Relaxed crystal structures

LiPbGaF6 (P-31c), relaxed in r2SCAN:
{"group": "P-31c", "cell": {"a": 5.17, "c": 10.502}, "sites": [["Li", "2c", "1/3", "2/3", 0.25], ["Pb", "2b", 0, 0, 0], ["Ga", "2d", "2/3", "1/3", 0.25], ["F", "12i", 0.0174, 0.3815, 0.6474]]}

LiHgGaF6 (P-31c), relaxed in r2SCAN:
{"group": "P-31c", "cell": {"a": 5.11, "c": 9.762}, "sites": [["Li", "2c", "1/3", "2/3", 0.25], ["Hg", "2b", 0, 0, 0], ["Ga", "2d", "2/3", "1/3", 0.25], ["F", "12i", 0.0155, 0.3714, 0.6416]]}

LiHgAlF6 (P-31c), relaxed in r2SCAN:
{"group": "P-31c", "cell": {"a": 5.028, "c": 9.675}, "sites": [["Li", "2c", "1/3", "2/3", 0.25], ["Hg", "2b", 0, 0, 0], ["Al", "2d", "2/3", "1/3", 0.25], ["F", "12i", 0.027, 0.38, 0.6444]]}

LiHgGaF6 (P-31c), relaxed in r2SCAN:
{"group": "P-31c", "cell": {"a": 5.197, "c": 8.958}, "sites": [["Li", "2c", "1/3", "2/3", 0.25], ["Ga", "2b", 0, 0, 0], ["Hg", "2d", "2/3", "1/3", 0.25], ["F", "12i", -0.0438, 0.2788, 0.619]]}

LiCdGaF6 (P-31c), relaxed in r2SCAN:
{"group": "P-31c", "cell": {"a": 5.134, "c": 8.912}, "sites": [["Li", "2c", "1/3", "2/3", 0.25], ["Ga", "2b", 0, 0, 0], ["Cd", "2d", "2/3", "1/3", 0.25], ["F", "12i", -0.032, 0.2891, 0.6203]]}

LiCdGaF6 (P-31c), relaxed in PBE:
{"group": "P-31c", "cell": {"a": 5.169, "c": 9.684}, "sites": [["Li", "2c", "1/3", "2/3", 0.25], ["Cd", "2b", 0, 0, 0], ["Ga", "2d", "2/3", "1/3", 0.25], ["F", "12i", 0.0175, 0.3651, 0.6392]]}

LiCdGaF6 (P-31c), relaxed in PBE:
{"group": "P-31c", "cell": {"a": 5.235, "c": 9.079}, "sites": [["Li", "2c", "1/3", "2/3", 0.25], ["Ga", "2b", 0, 0, 0], ["Cd", "2d", "2/3", "1/3", 0.25], ["F", "12i", -0.0282, 0.2905, 0.6203]]}

LiCdScF6 (P-31c), relaxed in r2SCAN:
{"group": "P-31c", "cell": {"a": 5.242, "c": 9.254}, "sites": [["Li", "2c", "1/3", "2/3", 0.25], ["Sc", "2b", 0, 0, 0], ["Cd", "2d", "2/3", "1/3", 0.25], ["F", "12i", -0.0286, 0.3028, 0.6252]]}

LiCdScF6 (P-31c), relaxed in r2SCAN:
{"group": "P-31c", "cell": {"a": 5.215, "c": 9.602}, "sites": [["Li", "2c", "1/3", "2/3", 0.25], ["Cd", "2b", 0, 0, 0], ["Sc", "2d", "2/3", "1/3", 0.25], ["F", "12i", 0.0006, 0.3502, 0.6362]]}
